Relaxed point defects in HgCaO2 (R-3m)

Each is one defect in a periodic cell, named by the atoms that it adds and removes. Nearby atoms may have rearranged, and its site needn't be the most stable one. Unless it was free, the lattice is the bulk crystal's, which may come from another functional.

Ca in place of one O atom (Ca13Hg12O23, charge +4), loosely relaxed in r2SCAN:
48
Lattice="-7.1496 2.0639 -6.233 -1.7874 -7.2237 -6.233 -8.937 1.032 6.233" pbc="T T T"
Ca -10.1 -4.357 -10.798
Ca -8.697 -2.687 -8.802
O -10.428 -4.242 -8.489
O -14.307 -4.158 -8.194
O -7.118 -4.164 -8.2
Hg -10.601 -4.19 -6.446
Hg -7.08 -4.174 -6.212
Hg -14.204 -4.097 -6.205
Hg -5.341 -1.265 -6.17
Hg -8.892 -0.788 -6.067
O -10.764 -4.149 -4.476
O -3.423 -4.303 -4.309
O -12.556 -0.982 -4.267
O -10.359 2.052 -4.26
O -14.389 -4.119 -4.244
O -7.061 -4.132 -4.243
O -5.35 -1.081 -4.212
O -8.918 -0.959 -4.113
Ca -8.937 -5.059 -3.231
Ca -10.798 -2.135 -3.209
Ca -14.328 -2.037 -3.185
Ca -12.556 -5.128 -3.148
Ca -3.573 -2.091 -3.078
Ca -12.557 1.016 -3.134
Ca -5.413 -5.146 -3.034
Ca -7.137 -2.098 -3.046
Ca -5.254 0.954 -2.968
Ca -9.161 0.691 -2.628
O -5.309 -3.156 -1.974
O -12.595 -3.056 -2.043
O -8.987 -3.068 -1.993
O -3.589 -0.055 -1.962
O -7.106 0.012 -1.971
O -11.022 -0.174 -1.891
O -14.427 0.057 -1.927
O -1.69 -2.715 -1.807
Hg -15.067 2.244 -0.689
Hg -12.493 -2.996 -0.086
Hg -9.044 -3.134 -0.019
Hg -5.366 -3.099 -0.001
Hg -3.572 -0.097 -0.005
Hg -7.08 0.021 0.013
Hg -10.922 -0.061 0.073
O -9.105 -3.161 1.98
O -10.816 0.035 2.024
O -7.108 0.045 1.987
Ca -8.975 -0.95 2.882
O -8.976 1.255 4.256

Ca in place of one O atom (Ca13Hg12O23, charge -2), loosely relaxed in r2SCAN:
48
Lattice="-7.1496 2.0639 -6.233 -1.7874 -7.2237 -6.233 -8.937 1.032 6.233" pbc="T T T"
Hg -8.917 -4.591 -11.877
Ca -8.897 -2.913 -9.116
O -10.693 -4.23 -8.241
O -7.185 -4.155 -8.176
O -14.267 -4.115 -8.074
O -8.735 -0.878 -8.127
Ca -7.167 -0.161 -6.491
Hg -10.761 -4.342 -6.209
Hg -7.174 -4.1 -6.18
Hg -9.941 -1.605 -6.169
Hg -3.471 -4.212 -6.129
Hg -14.28 -4.138 -6.081
O -8.595 -0.602 -4.642
O -5.787 -0.454 -4.629
O -10.73 -4.307 -4.178
O -7.172 -4.08 -4.2
O -12.675 -0.966 -4.215
O -3.533 -4.212 -4.075
O -14.211 -4.088 -4.101
Ca -7.163 -1.862 -3.313
Ca -10.824 -2.131 -3.209
Ca -9.043 1.004 -3.152
Ca -5.253 1.027 -3.08
Ca -5.375 -5.117 -3.026
Ca -3.419 -2.125 -3.02
Ca -12.614 1.019 -2.97
Ca -12.411 -5.263 -2.925
Ca -8.963 -5.18 -2.942
Ca -14.304 -1.991 -2.941
O -10.705 -0.082 -2.055
O -8.947 -2.973 -2.042
O -5.466 -2.923 -2.045
O -7.155 0.132 -2.021
O -12.415 -3.185 -1.94
O -3.598 -0.075 -1.93
O -14.489 0.093 -1.848
Hg -8.906 -3.027 -0.043
Hg -5.566 -2.999 -0.015
Hg -10.64 -0.002 -0.037
Hg -7.117 0.127 -0.027
Hg -3.596 -0.05 0.065
Hg -13.451 -0.611 0.19
O -8.901 -3.094 1.954
O -10.654 0.044 1.975
O -3.677 0.047 2.041
O -7.06 0.091 1.967
Ca -8.862 -0.971 2.995
O -8.87 0.88 4.53

Ca in place of one O atom (Ca13Hg12O23, charge +3, atomic moments summing to 0.7 μB), relaxed in r2SCAN:
48
Lattice="-7.1496 2.0639 -6.233 -1.7874 -7.2237 -6.233 -8.937 1.032 6.233" pbc="T T T"
Ca -10.17 -4.339 -10.685
Ca -8.684 -2.664 -8.839
O -10.451 -4.228 -8.451
O -14.268 -4.174 -8.229
O -7.141 -4.179 -8.24
Hg -10.6 -4.186 -6.416
Hg -7.078 -4.178 -6.252
Hg -5.373 -1.136 -6.261
Hg -14.229 -4.141 -6.246
Hg -12.499 -1.045 -6.24
Hg -8.924 -0.809 -6.06
O -10.723 -4.167 -4.449
O -3.435 -4.266 -4.28
O -14.326 -4.14 -4.274
O -7.046 -4.13 -4.28
O -5.346 -1.055 -4.28
O -12.515 -1.018 -4.273
O -10.414 2.044 -4.255
O -8.947 -0.98 -4.103
Ca -12.525 -5.157 -3.156
Ca -8.881 -5.111 -3.212
Ca -10.782 -2.172 -3.184
Ca -14.308 -2.065 -3.196
Ca -7.12 -2.082 -3.108
Ca -3.588 -2.059 -3.107
Ca -12.577 0.981 -3.1
Ca -5.258 0.963 -3.08
Ca -5.433 -5.123 -3.021
Ca -9.173 0.679 -2.633
O -12.575 -3.101 -2.022
O -8.942 -3.092 -1.997
O -5.319 -3.124 -1.983
O -14.407 -0.022 -2.009
O -7.104 0.021 -2.018
O -3.608 -0.028 -1.973
O -11.003 -0.207 -1.872
O -1.737 -2.725 -1.8
Hg -15.495 2.668 -0.187
Hg -12.486 -3.006 -0.064
Hg -9.001 -3.133 -0.019
Hg -3.585 -0.087 -0.013
Hg -7.059 0.009 -0.032
Hg -10.894 -0.098 0.095
O -7.064 0.024 1.936
O -9.069 -3.15 1.974
O -10.766 -0.005 2.043
Ca -8.893 -0.946 2.987
O -8.882 1.118 4.113

Ca in place of one O atom (Ca13Hg12O23, charge +1, atomic moments summing to 0.8 μB), loosely relaxed in r2SCAN:
48
Lattice="-7.1496 2.0639 -6.233 -1.7874 -7.2237 -6.233 -8.937 1.032 6.233" pbc="T T T"
Ca -8.939 -3.049 -9.436
O -8.992 -1.113 -8.269
O -14.26 -4.15 -8.194
O -10.698 -4.051 -8.249
O -7.18 -4.08 -8.213
Hg -10.685 -4.092 -6.256
Hg -3.639 -4.126 -6.255
Hg -9.157 -1.164 -6.314
Hg -14.328 -4.179 -6.217
Hg -7.187 -4.072 -6.221
Ca -7.12 0.302 -4.695
O -10.69 -4.094 -4.283
O -3.629 -4.093 -4.273
O -12.485 -1.059 -4.266
O -5.349 -0.978 -4.325
O -8.934 -0.941 -4.32
O -14.352 -4.213 -4.228
O -7.149 -4.056 -4.244
O -10.665 2.04 -4.123
Ca -14.292 -2.084 -3.189
Ca -12.573 1.024 -3.173
Ca -12.39 -5.212 -3.132
Ca -8.933 -5.208 -3.129
Ca -5.379 -5.129 -3.116
Ca -10.769 -2.115 -3.104
Ca -3.572 -2.09 -3.125
Ca -7.174 -2.149 -2.97
Ca -9.26 1.039 -2.685
Ca -4.983 1.044 -2.694
O -7.111 0.274 -2.542
O -12.564 -3.161 -2.003
O -8.962 -3.073 -1.962
O -5.367 -3.062 -1.976
O -14.26 -0.085 -2.038
O -10.937 -0.138 -1.891
O -3.352 -0.14 -1.83
Hg -14.069 -0.156 -0.09
Hg -7.407 0.232 -0.133
Hg -10.741 -5.568 0.025
Hg -5.374 -3.083 0.001
Hg -8.915 -3.032 0.025
Hg -10.796 -0.1 0.084
Hg -3.407 -0.09 0.146
O -8.916 -3.06 2
O -10.736 -0.043 2.043
O -7.121 -0.028 1.958
Ca -8.903 -0.991 3.15
O -8.873 1.041 4.189

Ca in place of one O atom (Ca13Hg12O23, charge -1, atomic moments summing to 0.8 μB), relaxed in r2SCAN:
48
Lattice="-7.1496 2.0639 -6.233 -1.7874 -7.2237 -6.233 -8.937 1.032 6.233" pbc="T T T"
Ca -8.892 -2.92 -9.148
O -10.684 -4.192 -8.217
O -7.197 -4.172 -8.187
O -14.27 -4.12 -8.084
O -8.739 -0.908 -8.105
Ca -7.156 -0.153 -6.518
Hg -10.741 -4.291 -6.196
Hg -7.182 -4.126 -6.192
Hg -9.923 -1.508 -6.157
Hg -3.496 -4.198 -6.118
Hg -14.277 -4.138 -6.095
Hg -1.784 -6.645 -5.677
O -8.56 -0.612 -4.643
O -5.81 -0.529 -4.629
O -10.731 -4.262 -4.181
O -7.173 -4.096 -4.213
O -12.664 -0.978 -4.209
O -3.546 -4.17 -4.09
O -14.221 -4.106 -4.114
Ca -7.169 -1.916 -3.274
Ca -10.832 -2.122 -3.164
Ca -9.022 1.024 -3.134
Ca -5.255 1.009 -3.079
Ca -8.965 -5.188 -2.952
Ca -5.384 -5.12 -3.03
Ca -3.42 -2.115 -2.994
Ca -14.321 -2.014 -2.972
Ca -12.599 1.025 -2.985
Ca -12.415 -5.254 -2.931
O -8.955 -2.986 -2.037
O -5.453 -2.943 -2.02
O -10.687 -0.065 -2.041
O -7.157 0.113 -2.026
O -12.447 -3.167 -1.908
O -3.596 -0.066 -1.927
O -14.481 0.07 -1.836
Hg -8.906 -3.034 -0.042
Hg -5.577 -2.999 0.001
Hg -10.615 0 -0.028
Hg -7.114 0.109 -0.034
Hg -3.592 -0.043 0.068
Hg -13.446 -0.55 0.154
O -8.908 -3.095 1.953
O -10.666 0.034 1.98
O -3.654 0.041 2.045
O -7.067 0.078 1.957
Ca -8.861 -0.976 2.976
O -8.88 0.863 4.511

Hg in place of one O atom (Ca12Hg13O23, charge +2), loosely relaxed in r2SCAN:
48
Lattice="-7.1496 2.0639 -6.233 -1.7874 -7.2237 -6.233 -8.937 1.032 6.233" pbc="T T T"
Ca -8.929 -3.043 -9.328
O -10.689 -4.128 -8.27
O -14.312 -4.129 -8.227
O -7.176 -4.14 -8.247
O -8.963 -1.091 -8.188
Hg -3.585 -4.182 -6.258
Hg -10.69 -4.069 -6.289
Hg -7.131 -4.079 -6.264
Hg -14.333 -4.148 -6.248
Hg -9.037 -1.095 -6.217
Hg -12.524 -1.042 -6.223
Hg -7.144 0.68 -4.58
O -14.333 -4.176 -4.261
O -3.556 -4.157 -4.277
O -10.679 -4.043 -4.327
O -7.077 -4.046 -4.294
O -12.517 -1.034 -4.253
O -8.882 -0.913 -4.212
O -5.409 -0.93 -4.234
O -10.731 2.016 -4.132
Ca -12.435 -5.157 -3.241
Ca -8.87 -5.12 -3.241
Ca -14.301 -2.077 -3.164
Ca -5.364 -5.152 -3.122
Ca -10.784 -2.101 -3.096
Ca -3.567 -2.12 -3.085
Ca -12.626 1.03 -3.14
Ca -7.145 -2.121 -3.023
Ca -4.973 0.991 -2.755
Ca -9.289 0.985 -2.726
O -7.118 0.122 -2.12
O -12.557 -3.172 -2.003
O -8.953 -3.088 -1.993
O -5.358 -3.1 -1.968
O -14.348 -0.05 -1.983
O -10.98 -0.122 -1.884
O -3.313 -0.126 -1.838
Hg -10.69 -5.9 -0.255
Hg -7.142 0.063 -0.108
Hg -8.951 -3.111 -0.013
Hg -14.231 -0.064 -0.017
Hg -10.875 -0.102 0.085
Hg -3.442 -0.097 0.138
O -7.184 0.003 1.861
O -8.967 -3.125 1.962
O -10.774 -0.05 2.037
Ca -8.946 -1.037 3.079
O -8.846 1.107 3.986

Hg in place of one O atom (Ca12Hg13O23, charge -2), loosely relaxed in r2SCAN:
48
Lattice="-7.1496 2.0639 -6.233 -1.7874 -7.2237 -6.233 -8.937 1.032 6.233" pbc="T T T"
Ca -8.962 -2.973 -9.372
O -10.683 -4.195 -8.297
O -14.33 -4.126 -8.188
O -7.251 -4.112 -8.228
O -9.128 -1.055 -8.208
Hg -10.702 -4.136 -6.305
Hg -3.609 -4.36 -6.204
Hg -14.399 -4.16 -6.204
Hg -7.175 -4.045 -6.236
Hg -12.551 -1.056 -6.212
Hg -9.186 -1.099 -6.214
Hg -6.614 0.022 -5.737
O -10.731 -4.063 -4.327
O -7.153 -4.079 -4.255
O -3.665 -4.24 -4.163
O -14.379 -4.115 -4.222
O -9.073 -1.089 -4.206
O -12.528 -1.029 -4.235
O -5.443 -0.95 -4.003
Ca -3.636 -2.066 -3.258
Ca -12.463 -5.163 -3.13
Ca -5.408 -5.176 -3.088
Ca -8.977 -5.113 -3.085
Ca -14.357 -1.994 -3.098
Ca -7.172 -2.029 -3.073
Ca -12.609 1.023 -3.081
Ca -9.055 0.958 -3.102
Ca -10.81 -2.096 -3.043
Ca -5.23 0.974 -2.931
O -14.348 0.035 -2.057
O -12.605 -3.163 -2.014
O -5.412 -3.131 -1.952
O -10.71 0.011 -1.971
O -7.21 0.119 -1.986
O -8.961 -3.031 -1.937
O -3.491 -0.054 -1.934
Hg -13.332 -0.65 -0.167
Hg -10.583 0.008 0.045
Hg -3.506 -0.041 0.04
Hg -7.216 0.094 0.011
Hg -8.997 -3.009 0.062
Hg -10.701 -5.565 0.183
O -10.63 0.013 2.039
O -3.608 -0.024 2.015
O -7.153 0.066 1.984
O -8.962 -2.95 2.052
Ca -8.95 -0.913 3.356
O -8.92 1.22 4.215

Hg in place of one O atom (Ca12Hg13O23, charge +1, atomic moments summing to 0.8 μB), relaxed in r2SCAN:
48
Lattice="-7.1496 2.0639 -6.233 -1.7874 -7.2237 -6.233 -8.937 1.032 6.233" pbc="T T T"
Ca -8.935 -3.02 -9.385
O -10.662 -4.166 -8.282
O -7.221 -4.168 -8.279
O -14.303 -4.148 -8.214
O -8.963 -1.115 -8.181
Hg -10.691 -4.123 -6.294
Hg -7.174 -4.128 -6.289
Hg -14.346 -4.166 -6.235
Hg -3.688 -4.087 -6.224
Hg -9.08 -1.165 -6.207
Hg -12.534 -1.055 -6.219
Hg -7.145 0.762 -5.006
O -14.352 -4.192 -4.251
O -10.714 -4.098 -4.321
O -7.111 -4.107 -4.313
O -3.62 -4.107 -4.237
O -12.518 -1.055 -4.246
O -8.987 -1.041 -4.21
O -5.319 -1.017 -4.228
O -10.686 2.006 -4.148
Ca -12.458 -5.189 -3.181
Ca -8.907 -5.158 -3.184
Ca -14.317 -2.095 -3.157
Ca -5.372 -5.173 -3.107
Ca -10.784 -2.127 -3.087
Ca -7.142 -2.098 -3.104
Ca -3.566 -2.111 -3.055
Ca -12.569 1.006 -3.118
Ca -9.155 0.919 -2.832
Ca -5.116 0.937 -2.85
O -12.589 -3.145 -1.98
O -8.915 -3.066 -1.985
O -5.382 -3.116 -1.963
O -14.288 -0.08 -1.968
O -7.127 0.04 -2.034
O -10.875 -0.108 -1.886
O -3.413 -0.086 -1.862
Hg -10.704 -5.227 -0.259
Hg -8.851 -2.989 0.007
Hg -14.156 -0.116 0
Hg -7.131 -0.002 -0.037
Hg -10.803 -0.092 0.089
Hg -3.453 -0.078 0.116
O -7.146 -0.023 1.936
O -8.913 -3.045 1.993
O -10.746 -0.062 2.049
Ca -8.919 -1.019 3.18
O -8.877 1.052 4.094

Hg in place of one O atom (Ca12Hg13O23, charge -1, atomic moments summing to 0.8 μB), loosely relaxed in r2SCAN:
48
Lattice="-7.1496 2.0639 -6.233 -1.7874 -7.2237 -6.233 -8.937 1.032 6.233" pbc="T T T"
Ca -8.952 -2.982 -9.377
O -10.665 -4.199 -8.303
O -14.328 -4.12 -8.186
O -7.245 -4.139 -8.243
O -9.035 -1.063 -8.187
Hg -10.694 -4.137 -6.315
Hg -3.571 -4.253 -6.172
Hg -14.397 -4.141 -6.206
Hg -7.168 -4.084 -6.25
Hg -9.103 -1.113 -6.205
Hg -12.556 -1.04 -6.187
Hg -6.623 0.258 -5.584
O -10.731 -4.066 -4.341
O -7.136 -4.099 -4.269
O -14.388 -4.113 -4.222
O -9.025 -1.081 -4.207
O -12.534 -1.023 -4.213
O -3.648 -4.161 -4.123
O -5.371 -0.989 -4.115
Ca -12.469 -5.151 -3.151
Ca -5.394 -5.17 -3.078
Ca -8.965 -5.129 -3.121
Ca -10.795 -2.105 -3.063
Ca -7.151 -2.061 -3.096
Ca -3.612 -2.077 -3.127
Ca -14.345 -2.008 -3.085
Ca -9.071 0.942 -3.058
Ca -12.608 1.031 -3.069
Ca -5.192 0.959 -2.901
O -12.58 -3.14 -2.001
O -8.942 -3.05 -1.963
O -10.762 -0.014 -1.954
O -14.37 0.065 -1.976
O -7.176 0.083 -2.021
O -5.405 -3.116 -1.928
O -3.472 -0.046 -1.897
Hg -13.597 -0.709 -0.094
Hg -10.864 -5.458 0.015
Hg -8.961 -3.04 0.033
Hg -10.709 -0.008 0.041
Hg -7.182 0.049 -0.025
Hg -3.495 -0.031 0.078
O -7.151 0.03 1.946
O -8.94 -3.001 2.023
O -10.724 -0.004 2.02
O -3.6 -0.024 2.049
Ca -8.95 -0.936 3.255
O -8.922 1.159 4.128

One interstitial Hg atom (Ca23Hg24O46, charge +2), relaxed in r2SCAN:
93
Lattice="-10.7244 2.0639 -6.233 0 -2.0639 -12.466 -8.937 -9.2876 0" pbc="T T T"
O -16.084 -9.271 -16.721
O -14.309 -6.206 -16.706
O -12.504 -3.096 -16.712
O -10.718 0.03 -16.739
Ca -16.101 -7.205 -15.56
Ca -12.526 -7.209 -15.562
Ca -14.312 -4.146 -15.636
Ca -10.763 -4.12 -15.567
Ca -8.951 -0.983 -15.598
Ca -14.308 -10.23 -15.539
O -10.759 -8.259 -14.43
O -17.883 -8.239 -14.447
O -14.315 -8.214 -14.437
O -8.995 -5.182 -14.408
O -16.094 -5.109 -14.439
O -12.544 -5.143 -14.435
O -10.711 -2.049 -14.447
O -7.156 -1.987 -14.411
Hg -5.37 -5.146 -12.56
Hg -17.887 -8.245 -12.475
Hg -14.307 -8.226 -12.464
Hg -10.732 -8.248 -12.454
Hg -12.516 -5.173 -12.458
Hg -16.094 -5.134 -12.461
Hg -10.709 -2.051 -12.47
Hg -7.195 -8.286 -12.431
Hg -8.983 -5.174 -12.428
Hg -7.153 -2.008 -12.431
Hg -3.584 -2.013 -12.432
O -5.372 -5.145 -10.582
O -17.892 -8.255 -10.498
O -7.158 -8.267 -10.465
O -14.298 -8.248 -10.491
O -10.706 -8.24 -10.481
O -16.099 -5.15 -10.476
O -12.506 -5.161 -10.479
O -8.959 -5.154 -10.463
O -10.741 -2.062 -10.493
O -3.577 -2.055 -10.465
O -7.15 -2.049 -10.461
Ca -12.485 -9.262 -9.379
Ca -17.912 -6.218 -9.359
Ca -14.285 -6.217 -9.356
Ca -7.159 -6.208 -9.396
Ca -8.954 -3.075 -9.372
Ca -5.362 -3.088 -9.381
Ca -1.755 -3.073 -9.387
Ca -10.698 -0.005 -9.354
Ca -7.171 0.036 -9.377
Ca -8.946 -9.28 -9.329
Ca -10.719 -6.196 -9.327
Ca -12.453 -3.14 -9.31
O -7.186 -4.152 -8.278
O -3.529 -4.151 -8.297
O -5.363 -0.964 -8.281
O -16.103 -7.194 -8.213
O -12.512 -7.224 -8.201
O -8.925 -7.213 -8.204
O -14.253 -4.156 -8.186
O -10.699 -4.129 -8.185
O -12.458 -1.073 -8.189
O -8.919 -1.028 -8.189
O -1.801 -1.035 -8.193
Hg -3.303 -4.298 -6.358
Hg -7.416 -4.283 -6.337
Hg -5.375 -0.699 -6.342
Hg -16.105 -7.186 -6.234
Hg -12.508 -7.202 -6.224
Hg -8.943 -7.226 -6.229
Hg -14.276 -4.156 -6.207
Hg -10.733 -4.122 -6.207
Hg -12.467 -1.057 -6.21
Hg -8.932 -1.027 -6.213
Hg -1.803 -1.04 -6.219
Hg -5.35 -3.082 -4.793
O -8.946 -7.202 -4.251
O -7.221 -4.159 -4.3
O -3.506 -4.184 -4.321
O -5.379 -0.937 -4.307
O -12.523 -7.21 -4.247
O -10.73 -4.119 -4.232
O -8.937 -1.031 -4.231
O -1.81 -1.043 -4.234
Ca -10.728 -8.227 -3.126
Ca -9.009 -5.187 -3.063
Ca -5.379 -5.361 -2.906
Ca -7.329 -1.954 -2.902
Ca -3.401 -1.961 -2.891
O -5.365 -3.094 -2.11
O -8.976 -9.304 -1.994
O -7.218 -6.226 -1.945
O -3.59 0.068 -1.946
Hg -8.95 -9.277 -0.018

One interstitial O atom (Ca23Hg23O47, charge -2), relaxed in r2SCAN:
93
Lattice="-10.7244 2.0639 -6.233 0 -2.0639 -12.466 -8.937 -9.2876 0" pbc="T T T"
O -12.508 -3.092 -16.814
O -16.114 -9.256 -16.729
O -14.293 -6.215 -16.724
O -10.715 -0.003 -16.722
Ca -16.088 -7.22 -15.59
Ca -12.509 -7.232 -15.589
Ca -14.3 -4.122 -15.641
Ca -10.755 -4.113 -15.612
Ca -8.946 -1.031 -15.591
O -17.857 -8.251 -14.463
O -14.299 -8.243 -14.456
O -10.716 -8.24 -14.458
O -16.086 -5.154 -14.482
O -12.517 -5.165 -14.475
O -8.971 -5.156 -14.456
O -10.743 -2.065 -14.46
O -7.187 -2.044 -14.428
Hg -5.334 -5.138 -12.567
Hg -3.574 -2.112 -12.562
Hg -14.294 -8.252 -12.477
Hg -7.142 -8.256 -12.487
Hg -17.897 -8.247 -12.478
Hg -10.722 -8.245 -12.48
Hg -8.953 -5.155 -12.478
Hg -16.06 -5.136 -12.494
Hg -12.533 -5.142 -12.487
Hg -10.764 -2.052 -12.477
Hg -7.176 -2.06 -12.455
O -5.37 -5.155 -10.58
O -3.573 -2.068 -10.576
O -17.845 -8.259 -10.498
O -14.285 -8.257 -10.506
O -10.719 -8.249 -10.508
O -7.137 -8.245 -10.511
O -16.094 -5.199 -10.51
O -12.486 -5.203 -10.504
O -8.939 -5.159 -10.5
O -10.714 -2.078 -10.497
O -7.16 -2.079 -10.484
Ca -8.928 -9.285 -9.355
Ca -17.876 -6.201 -9.378
Ca -14.292 -6.206 -9.374
Ca -10.718 -6.208 -9.358
Ca -7.129 -6.175 -9.385
Ca -12.517 -3.119 -9.37
Ca -8.932 -3.094 -9.352
Ca -5.331 -3.088 -9.35
Ca -1.814 -3.085 -9.353
Ca -10.716 0.009 -9.364
Ca -7.145 -0.003 -9.351
Ca -12.506 -9.327 -9.337
O -3.571 -4.201 -8.322
O -12.554 -1.019 -8.313
O -5.407 -1.009 -8.308
O -1.727 -1.004 -8.308
O -16.087 -7.209 -8.231
O -12.503 -7.236 -8.226
O -8.909 -7.201 -8.239
O -14.297 -4.175 -8.204
O -10.71 -4.146 -8.218
O -7.137 -4.131 -8.235
O -8.942 -1.043 -8.217
Hg -8.928 -7.241 -6.252
Hg -3.571 -4.296 -6.299
Hg -7.112 -4.114 -6.251
Hg -12.546 -1.008 -6.335
Hg -5.507 -0.954 -6.288
Hg -1.642 -0.953 -6.288
Hg -12.509 -7.266 -6.243
Hg -19.638 -7.22 -6.228
Hg -16.081 -7.25 -6.246
Hg -14.299 -4.166 -6.233
Hg -10.719 -4.13 -6.241
Hg -8.918 -1.025 -6.234
O -3.575 -2.067 -5.891
O -12.511 -7.218 -4.263
O -8.917 -7.187 -4.268
O -3.569 -4.413 -4.279
O -10.729 -4.128 -4.263
O -7.155 -4.128 -4.27
O -8.981 -1.029 -4.253
O -5.609 -0.895 -4.27
O -1.548 -0.896 -4.27
Ca -3.577 -2.066 -3.581
Ca -10.705 -8.259 -3.133
Ca -5.35 -5.181 -3.144
Ca -8.93 -5.148 -3.135
Ca -7.165 -2.046 -3.13
Ca -5.385 1.03 -3.132
O -5.341 -3.086 -2.079
O -3.577 -0.043 -2.076
O -8.907 -9.271 -1.968
O -7.159 -6.198 -1.997
